Relaxed structures from a DFT study of the (22-41)[1-100] symmetric tilt grain boundary in hcp Re

They can include metastable forms and reference structures, such as a clean host or a free molecule. Learned potentials proposed many of the starting structures, and made any amorphous part.

One form of the boundary (Re76), relaxed in r2SCAN:
76
Lattice="4.7775 0 0 -2.3887 9.0298 0 0 0 26.3156" pbc="T T T"
Re 0.387 7.726 0.098
Re 1.996 5.533 0.539
Re 0.388 3.302 0.833
Re 2.003 1.083 1.182
Re -2.003 7.947 1.507
Re -0.388 5.727 1.856
Re 2.782 3.496 2.15
Re 4.39 1.304 2.591
Re 0.38 8.188 2.904
Re 1.996 5.954 3.196
Re 0.429 3.684 3.483
Re 2.005 1.51 4.014
Re -2.021 8.407 4.328
Re -0.375 6.167 4.52
Re 2.878 3.95 4.757
Re -0.422 1.754 5.414
Re 0.378 8.514 5.771
Re 2.07 6.394 5.894
Re 0.591 4.259 6.057
Re 1.854 1.74 6.854
Re 3.073 3.923 7.28
Re -0.373 6.402 7.281
Re -2.084 8.727 7.256
Re 0.684 3.923 8.567
Re 2.016 6.402 8.566
Re 0.304 8.727 8.591
Re 4.243 1.74 8.992
Re 2.979 4.259 9.789
Re -0.319 6.394 9.953
Re -2.011 8.514 10.076
Re 1.966 1.754 10.433
Re 0.489 3.95 11.089
Re 2.013 6.167 11.327
Re 0.368 8.407 11.519
Re -0.384 1.51 11.833
Re 2.818 3.684 12.363
Re -0.392 5.954 12.651
Re -2.008 8.188 12.943
Re 2.001 1.304 13.256
Re 0.393 3.496 13.697
Re 2.001 5.727 13.99
Re 0.385 7.947 14.339
Re 4.392 1.083 14.665
Re 2.777 3.302 15.014
Re -0.393 5.533 15.308
Re -2.001 7.726 15.749
Re 2.008 0.842 16.062
Re 0.392 3.075 16.354
Re 1.959 5.346 16.641
Re 0.384 7.52 17.172
Re 4.41 0.623 17.485
Re 2.764 2.863 17.678
Re -0.489 5.08 17.915
Re 2.811 7.276 18.572
Re 2.011 0.516 18.928
Re 0.319 2.635 19.051
Re 1.798 4.771 19.215
Re 0.534 7.29 20.012
Re 4.473 0.303 20.414
Re 2.762 2.628 20.439
Re -0.684 5.107 20.438
Re 2.084 0.303 21.748
Re 0.373 2.628 21.723
Re 1.704 5.107 21.725
Re -1.854 7.29 22.15
Re -0.591 4.771 22.947
Re 2.708 2.635 23.111
Re 4.399 0.516 23.234
Re 0.422 7.276 23.591
Re 1.9 5.08 24.247
Re 0.375 2.863 24.484
Re 2.021 0.623 24.677
Re 2.773 7.52 24.99
Re -0.429 5.346 25.521
Re 2.781 3.075 25.809
Re 4.397 0.842 26.101

One form of the boundary (Re142), relaxed in r2SCAN:
142
Lattice="9.5549 0 0 2.3887 9.0298 0 0 0 24.5636" pbc="T T T"
Re 2.835 5.628 0.23
Re 7.572 5.613 0.19
Re 9.108 3.402 0.84
Re 4.372 3.417 0.881
Re 7.532 1.255 1.092
Re 2.757 1.253 1.153
Re 6.795 7.993 1.291
Re 11.592 7.983 1.316
Re 9.984 5.812 1.525
Re 5.226 5.828 1.681
Re 6.764 3.593 2.195
Re 1.943 3.628 2.259
Re 5.141 1.462 2.507
Re 9.923 1.452 2.493
Re 9.175 8.222 2.607
Re 4.422 8.171 2.702
Re 2.909 5.947 2.905
Re 7.624 6.055 2.875
Re 9.105 3.827 3.607
Re 4.375 3.804 3.727
Re 2.747 1.631 3.875
Re 7.521 1.586 3.885
Re 6.838 8.4 4.008
Re 11.557 8.467 3.976
Re 10.117 6.287 4.143
Re 5.422 6.191 4.468
Re 1.943 3.964 5.141
Re 6.673 3.765 5.188
Re 5.086 1.682 5.311
Re 9.895 1.765 5.277
Re 7.905 6.031 5.419
Re 3.092 6.358 5.431
Re 9.133 8.464 5.368
Re 4.433 8.664 5.362
Re 7.498 1.743 6.676
Re 2.769 1.931 6.676
Re 9.127 3.83 6.676
Re 4.378 4.266 6.676
Re 10.348 6.106 6.676
Re 6.642 8.049 6.676
Re 11.561 8.568 6.676
Re 7.905 6.031 7.933
Re 3.092 6.358 7.921
Re 5.086 1.682 8.041
Re 9.133 8.464 7.984
Re 4.433 8.664 7.99
Re 9.895 1.765 8.075
Re 6.673 3.765 8.164
Re 1.943 3.964 8.211
Re 5.422 6.191 8.884
Re 10.117 6.287 9.209
Re 6.838 8.4 9.344
Re 11.557 8.467 9.376
Re 2.747 1.631 9.477
Re 7.521 1.586 9.467
Re 4.375 3.804 9.625
Re 9.105 3.827 9.745
Re 2.909 5.947 10.447
Re 7.624 6.055 10.477
Re 4.422 8.171 10.65
Re 9.175 8.222 10.745
Re 5.141 1.462 10.845
Re 9.923 1.452 10.86
Re 1.943 3.628 11.093
Re 6.764 3.593 11.157
Re 5.226 5.828 11.671
Re 9.984 5.812 11.827
Re 11.592 7.983 12.036
Re 6.795 7.993 12.061
Re 2.757 1.253 12.199
Re 7.532 1.255 12.26
Re 4.372 3.417 12.471
Re 9.108 3.402 12.512
Re 2.835 5.628 13.122
Re 7.572 5.613 13.162
Re 4.411 7.775 13.374
Re 9.187 7.777 13.435
Re 0.351 1.047 13.597
Re 5.148 1.037 13.573
Re 1.96 3.218 13.806
Re 6.718 3.202 13.963
Re 5.18 5.437 14.477
Re 10.001 5.402 14.541
Re 2.021 7.578 14.774
Re 6.803 7.568 14.789
Re 2.769 0.808 14.888
Re 7.521 0.859 14.984
Re 4.319 2.975 15.156
Re 9.035 3.082 15.186
Re 2.839 5.203 15.889
Re 7.568 5.226 16.009
Re 4.423 7.443 16.167
Re 9.197 7.399 16.157
Re 0.387 0.563 16.258
Re 5.105 0.629 16.29
Re 1.827 2.743 16.425
Re 6.522 2.839 16.75
Re 10.001 5.066 17.423
Re 5.27 5.265 17.47
Re 7.511 0.366 17.644
Re 2.81 0.566 17.65
Re 2.048 7.265 17.559
Re 6.858 7.348 17.593
Re 8.852 2.671 17.713
Re 4.039 2.999 17.7
Re 0.382 0.462 18.958
Re 5.301 0.981 18.958
Re 1.595 2.923 18.958
Re 7.566 4.764 18.958
Re 2.817 5.2 18.958
Re 9.174 7.099 18.958
Re 4.446 7.287 18.958
Re 8.852 2.671 20.203
Re 4.039 2.999 20.215
Re 7.511 0.366 20.271
Re 2.81 0.566 20.266
Re 6.858 7.348 20.323
Re 5.27 5.265 20.446
Re 2.048 7.265 20.357
Re 10.001 5.066 20.492
Re 6.522 2.839 21.165
Re 1.827 2.743 21.491
Re 5.105 0.629 21.626
Re 0.387 0.563 21.658
Re 4.423 7.443 21.748
Re 9.197 7.399 21.759
Re 7.568 5.226 21.907
Re 2.839 5.203 22.027
Re 9.035 3.082 22.729
Re 4.319 2.975 22.759
Re 7.521 0.859 22.932
Re 2.769 0.808 23.027
Re 2.021 7.578 23.141
Re 6.803 7.568 23.127
Re 5.18 5.437 23.439
Re 10.001 5.402 23.374
Re 6.718 3.202 23.953
Re 1.96 3.218 24.109
Re 0.351 1.047 24.318
Re 5.148 1.037 24.343
Re 4.411 7.775 24.542
Re 9.187 7.777 24.481

One form of the boundary (Re146), relaxed in r2SCAN:
146
Lattice="9.5549 0 0 -2.3887 9.0298 0 0 0 25.2606" pbc="T T T"
Re -0.43 7.934 0.058
Re 4.333 7.942 0.066
Re 7.516 5.74 0.337
Re 2.768 5.741 0.362
Re 4.351 3.55 0.739
Re -0.411 3.516 0.825
Re 2.778 1.318 1.185
Re 7.518 1.311 1.175
Re 6.699 8.166 1.424
Re 1.943 8.064 1.518
Re 0.359 5.892 1.675
Re 5.165 5.963 1.67
Re 2.003 3.699 2.146
Re 6.808 3.763 2.153
Re 5.146 1.555 2.492
Re 0.31 1.626 2.646
Re -0.545 8.532 2.764
Re 4.289 8.288 2.855
Re 7.582 6.176 2.998
Re 2.802 5.93 3.072
Re 4.531 3.884 3.363
Re -0.448 4.042 3.618
Re 7.475 1.804 3.965
Re 2.631 2.003 4.136
Re 0.526 6.662 4.146
Re 6.717 8.569 4.19
Re 1.884 8.948 4.214
Re 5.281 6.297 4.313
Re 6.749 4.096 5.026
Re 2.909 6.898 5.43
Re 0.22 1.897 5.547
Re 1.161 4.388 5.527
Re 5.122 2.03 5.573
Re 3.596 4.335 5.576
Re 7.805 6.418 5.581
Re -0.476 8.823 5.552
Re 4.447 8.878 5.615
Re 5.346 6.335 6.809
Re 0.566 6.609 6.81
Re 2.7 2.037 6.976
Re 7.418 2.102 7.02
Re 6.754 8.737 6.959
Re 1.951 8.873 6.967
Re -0.451 4.063 7.504
Re 4.633 4.011 7.751
Re 2.891 6.298 8.016
Re 7.663 6.375 8.114
Re 4.417 8.512 8.3
Re -0.4 8.629 8.294
Re 0.357 1.745 8.437
Re 5.194 1.656 8.576
Re 2.065 3.945 8.799
Re 6.876 3.958 8.98
Re 0.453 6.125 9.386
Re 5.243 6.18 9.442
Re 2.026 8.303 9.662
Re 6.805 8.327 9.689
Re 7.574 1.528 9.91
Re 2.8 1.551 9.886
Re -0.31 3.724 10.253
Re 4.386 3.729 10.344
Re 2.831 5.933 10.721
Re 7.612 5.937 10.777
Re -0.353 8.127 11.043
Re 4.417 8.138 11.057
Re 0.425 1.316 11.287
Re 5.194 1.315 11.343
Re 2.01 3.494 11.599
Re 6.81 3.486 11.63
Re 0.429 5.745 12.085
Re 5.225 5.719 12.085
Re 2.04 7.95 12.409
Re 6.812 7.918 12.452
Re 2.833 1.088 12.696
Re 7.596 1.096 12.688
Re -0.35 3.29 12.968
Re 4.398 3.289 12.992
Re 2.815 5.48 13.369
Re 7.577 5.514 13.455
Re -0.352 7.719 13.806
Re 4.388 7.712 13.815
Re 0.467 0.864 14.054
Re 5.223 0.966 14.148
Re 2.001 3.067 14.301
Re 6.807 3.138 14.306
Re 0.358 5.267 14.784
Re 5.163 5.331 14.776
Re 2.021 7.475 15.122
Re 6.857 7.403 15.277
Re 7.711 0.498 15.394
Re 2.877 0.742 15.485
Re -0.416 2.854 15.628
Re 4.364 3.1 15.703
Re 2.635 5.146 15.993
Re 7.614 4.988 16.249
Re -0.309 7.226 16.595
Re 5.282 0.082 16.845
Re 0.45 0.461 16.82
Re 6.641 2.367 16.776
Re 4.535 7.027 16.766
Re 1.886 2.733 16.943
Re 0.417 4.934 17.657
Re 4.257 2.132 18.06
Re 2.719 0.151 18.245
Re 7.643 0.206 18.182
Re -0.639 2.612 18.212
Re 6.005 4.642 18.157
Re 3.57 4.695 18.206
Re 2.044 7 18.204
Re 6.946 7.133 18.177
Re 6.6 2.421 19.44
Re 1.82 2.695 19.439
Re 5.215 0.157 19.598
Re 0.412 0.293 19.589
Re -0.252 6.928 19.65
Re 4.466 6.993 19.606
Re 7.617 4.967 20.134
Re 2.533 5.019 20.381
Re 4.275 2.731 20.646
Re -0.497 2.655 20.744
Re 7.566 0.401 20.924
Re 2.75 0.518 20.93
Re 6.809 7.285 21.068
Re 1.972 7.374 21.206
Re 5.101 5.084 21.43
Re 0.29 5.072 21.61
Re 6.713 2.905 22.016
Re 1.924 2.85 22.073
Re 0.361 0.703 22.319
Re 5.14 0.727 22.292
Re -0.408 7.502 22.541
Re 4.366 7.479 22.516
Re 7.476 5.306 22.883
Re 2.78 5.301 22.974
Re -0.446 3.092 23.407
Re 4.335 3.097 23.352
Re 2.749 0.892 23.687
Re 7.519 0.903 23.673
Re 6.741 7.714 23.917
Re 1.973 7.715 23.974
Re 5.156 5.535 24.229
Re 0.356 5.543 24.26
Re 1.941 3.31 24.716
Re 6.737 3.285 24.715
Re 5.126 1.08 25.039
Re 0.354 1.112 25.083

One form of the boundary (Re70), relaxed in r2SCAN:
70
Lattice="4.7775 0 0 -2.3887 9.0298 0 0 0 24.3302" pbc="T T T"
Re 2.864 5.735 0.232
Re -0.338 3.545 0.801
Re 2.822 1.383 1.083
Re 2.078 8.139 1.273
Re 0.473 5.966 1.664
Re 2.052 3.775 2.169
Re 0.435 1.589 2.463
Re -0.327 8.344 2.635
Re 2.918 6.152 2.89
Re -0.345 3.984 3.633
Re 2.796 1.795 3.824
Re 1.997 8.607 3.909
Re 0.721 6.306 4.394
Re 0.36 1.871 5.249
Re 2.004 3.982 5.272
Re -0.454 8.77 5.275
Re -1.554 6.363 5.386
Re 1.805 8.308 6.539
Re 2.78 1.876 6.633
Re -0.309 4.18 6.635
Re 2.84 6.035 7.747
Re -0.533 8.475 7.856
Re 0.301 1.657 7.96
Re 1.871 3.762 8.228
Re 0.415 6.185 8.777
Re 1.932 8.333 9.212
Re 2.705 1.466 9.382
Re -0.466 3.726 9.629
Re 2.771 5.902 10.288
Re -0.447 8.089 10.552
Re 0.319 1.351 10.74
Re 1.93 3.493 11.059
Re 0.351 5.693 11.536
Re 1.95 7.865 11.89
Re 2.701 1.113 12.115
Re -0.475 3.295 12.397
Re 2.727 5.485 12.967
Re -0.433 7.647 13.248
Re 0.31 0.891 13.438
Re 1.916 3.064 13.829
Re 0.337 5.255 14.335
Re 1.953 7.44 14.628
Re 2.716 0.685 14.8
Re -0.53 2.878 15.055
Re 2.733 5.046 15.798
Re -0.407 7.235 15.989
Re 0.392 0.423 16.074
Re 1.668 2.724 16.559
Re 2.843 0.26 17.44
Re 0.384 5.048 17.437
Re 2.029 7.159 17.414
Re 3.943 2.667 17.551
Re 0.583 0.721 18.704
Re 2.698 4.85 18.8
Re -0.391 7.154 18.798
Re -0.452 2.995 19.912
Re 2.922 0.555 20.021
Re 2.088 7.373 20.125
Re 0.518 5.268 20.393
Re 1.974 2.845 20.942
Re 0.457 0.697 21.377
Re -0.316 7.564 21.547
Re 2.855 5.304 21.794
Re -0.382 3.128 22.453
Re 2.835 0.941 22.717
Re 2.07 7.679 22.905
Re 0.459 5.537 23.224
Re 2.038 3.336 23.701
Re 0.439 1.165 24.055
Re -0.313 7.917 24.281

One form of the boundary (Re70), relaxed in r2SCAN:
70
Lattice="4.7775 0 0 -2.3887 9.0298 0 0 0 24.0926" pbc="T T T"
Re -0.3 2.765 0.124
Re 1.334 0.579 0.522
Re 2.116 7.376 0.989
Re -1.064 5.177 1.254
Re 2.092 2.971 1.482
Re 3.73 0.742 1.906
Re -0.256 7.605 2.32
Re 1.317 5.434 2.636
Re -0.283 3.174 2.806
Re 1.303 0.945 3.193
Re 2.235 7.848 3.765
Re -1.124 5.588 4.041
Re 2.098 3.426 4.122
Re 3.52 1.293 4.588
Re 0.077 7.798 5.123
Re -0.173 3.54 5.433
Re 1.246 5.574 5.728
Re 0.977 0.848 5.837
Re 2.308 3.045 6.632
Re 2.738 7.375 6.642
Re 3.338 0.364 7.16
Re 0.062 2.409 7.729
Re -1.208 4.93 7.777
Re 0.364 6.975 7.948
Re 1.01 0.083 8.549
Re 2.567 2.241 9.049
Re 1.104 4.492 9.079
Re 2.666 6.715 9.424
Re 1.035 8.913 9.886
Re 0.233 2.049 10.354
Re 3.466 4.297 10.499
Re 0.291 6.47 10.777
Re -1.337 8.696 11.256
Re 2.648 1.853 11.691
Re 1.068 4.095 11.889
Re 2.689 6.265 12.17
Re 1.055 8.451 12.568
Re 0.273 1.654 13.035
Re 3.453 3.853 13.301
Re 0.296 6.059 13.528
Re -1.341 8.288 13.953
Re 2.645 1.425 14.367
Re 1.071 3.596 14.682
Re 2.672 5.856 14.852
Re 1.086 8.085 15.239
Re 0.153 1.182 15.811
Re 3.513 3.441 16.087
Re 0.291 5.604 16.169
Re -1.132 7.737 16.634
Re 2.312 1.232 17.169
Re 2.562 5.49 17.479
Re 1.143 3.456 17.775
Re 1.412 8.182 17.884
Re -0.349 1.654 18.688
Re 0.081 5.985 18.679
Re -0.949 8.666 19.207
Re 3.597 4.1 19.824
Re 2.327 6.621 19.775
Re 2.025 2.055 19.994
Re 1.379 8.946 20.595
Re 1.284 4.538 21.125
Re -0.178 6.788 21.095
Re -0.277 2.315 21.47
Re 1.354 0.116 21.932
Re 2.156 6.981 22.401
Re -1.078 4.733 22.545
Re 2.098 2.56 22.824
Re 3.726 0.334 23.302
Re -0.259 7.177 23.737
Re 1.321 4.935 23.936

The cleaved cell (Re76), relaxed in r2SCAN:
76
Lattice="4.7775 0 0 -2.3887 9.0298 0 0 0 39.3156" pbc="T T F"
Re -0.516 3.817 6.826
Re 2.918 1.482 7.033
Re 1.895 8.292 7.359
Re 0.487 6.078 7.671
Re 2.027 3.792 7.894
Re 0.352 1.698 8.151
Re -0.371 8.503 8.46
Re 2.797 6.246 8.805
Re -0.413 4.015 9.34
Re 2.804 1.856 9.613
Re 1.991 8.664 9.903
Re 0.41 6.49 10.262
Re 1.983 4.268 10.639
Re 0.413 2.069 10.97
Re -0.394 8.878 11.281
Re 2.792 6.7 11.611
Re -0.394 4.497 12.031
Re 2.792 2.303 12.356
Re 4.394 0.072 12.684
Re 0.406 6.929 13.01
Re 1.997 4.708 13.365
Re 0.405 2.507 13.702
Re 2 0.292 14.033
Re 2.795 7.131 14.367
Re -0.389 4.911 14.726
Re 2.793 2.721 15.064
Re 4.386 0.505 15.399
Re 0.407 7.342 15.734
Re 1.996 5.128 16.083
Re 0.409 2.929 16.424
Re 1.996 0.715 16.762
Re -1.978 7.551 17.098
Re -0.393 5.339 17.448
Re 2.802 3.144 17.789
Re 4.383 0.926 18.13
Re 0.412 7.763 18.465
Re 1.995 5.549 18.81
Re 0.411 3.353 19.151
Re 1.994 1.139 19.495
Re -1.975 7.977 19.831
Re -0.395 5.756 20.172
Re 2.801 3.562 20.515
Re 4.385 1.348 20.863
Re 0.41 8.187 21.2
Re 1.997 5.97 21.534
Re 0.413 3.776 21.876
Re 1.996 1.556 22.225
Re -1.979 8.394 22.562
Re -0.387 6.178 22.899
Re 2.798 3.992 23.239
Re -0.389 1.77 23.589
Re 0.407 8.61 23.93
Re 1.999 6.388 24.257
Re 0.405 4.184 24.607
Re 2.007 1.983 24.951
Re -1.986 8.845 25.288
Re -0.396 6.604 25.609
Re 2.789 4.408 25.966
Re -0.387 2.199 26.347
Re 2.791 0.005 26.684
Re 1.993 6.819 26.945
Re 0.41 4.669 27.297
Re 1.976 2.388 27.689
Re 0.412 0.215 28.047
Re -0.396 7.03 28.352
Re 2.802 4.822 28.688
Re -0.379 2.65 29.098
Re 2.802 0.527 29.466
Re 1.976 7.164 29.653
Re 0.365 5.036 30.099
Re 1.904 2.934 30.327
Re 0.513 0.67 30.616
Re -0.379 7.531 31.054
Re 2.703 5.424 31.473
Re 1.882 7.749 32.113
Re 0.351 5.694 32.489

The cleaved cell (Re76), relaxed in r2SCAN under constraints:
76
Lattice="4.7775 0 0 -2.3887 9.0298 0 0 0 39.3156" pbc="T T F"
Re 0.531 4.197 7.051
Re 1.873 6.532 7.262
Re 0.515 8.753 7.595
Re -0.475 1.941 7.906
Re 2.767 4.224 8.115
Re -0.34 6.322 8.378
Re -2.003 8.543 8.701
Re 1.995 1.761 9.044
Re 0.431 3.998 9.564
Re 1.989 6.164 9.838
Re 0.413 8.378 10.148
Re -0.392 1.517 10.499
Re 2.808 3.739 10.861
Re -0.399 5.95 11.188
Re -1.982 8.166 11.54
Re 2.006 1.316 11.861
Re 0.395 3.516 12.252
Re 2 5.706 12.559
Re 0.391 7.944 12.954
Re 4.392 1.083 13.242
Re 2.777 3.302 13.591
Re -0.393 5.533 13.884
Re -2.001 7.726 14.326
Re 2.008 0.842 14.638
Re 0.392 3.075 14.93
Re 1.959 5.346 15.218
Re 0.384 7.52 15.749
Re 4.41 0.623 16.062
Re 2.764 2.863 16.254
Re -0.489 5.08 16.492
Re 2.811 7.276 17.148
Re 2.011 0.516 17.505
Re 0.319 2.635 17.628
Re 1.798 4.771 17.792
Re 0.534 7.29 18.589
Re 4.473 0.303 18.991
Re 2.762 2.628 19.016
Re -0.684 5.107 19.014
Re 2.084 0.303 20.325
Re 0.373 2.628 20.3
Re 1.704 5.107 20.301
Re -1.854 7.29 20.727
Re -0.591 4.771 21.524
Re 2.708 2.635 21.688
Re 4.399 0.516 21.811
Re 0.422 7.276 22.167
Re 1.9 5.08 22.824
Re 0.375 2.863 23.061
Re 2.021 0.623 23.254
Re 2.773 7.52 23.567
Re -0.429 5.346 24.098
Re 2.781 3.075 24.385
Re 4.397 0.842 24.677
Re 0.387 7.726 24.99
Re 1.996 5.533 25.431
Re 0.388 3.302 25.725
Re 2.003 1.083 26.074
Re -1.998 7.944 26.362
Re -0.389 5.706 26.757
Re 2.784 3.516 27.064
Re 4.395 1.316 27.454
Re 0.407 8.166 27.775
Re 1.989 5.95 28.127
Re 0.419 3.739 28.455
Re 1.997 1.517 28.817
Re -1.976 8.378 29.167
Re -0.399 6.164 29.478
Re 2.819 3.998 29.752
Re -0.394 1.761 30.272
Re 0.386 8.543 30.615
Re 2.049 6.322 30.938
Re 0.379 4.224 31.2
Re 1.914 1.941 31.41
Re -1.874 8.753 31.72
Re -0.516 6.532 32.054
Re 2.92 4.197 32.264
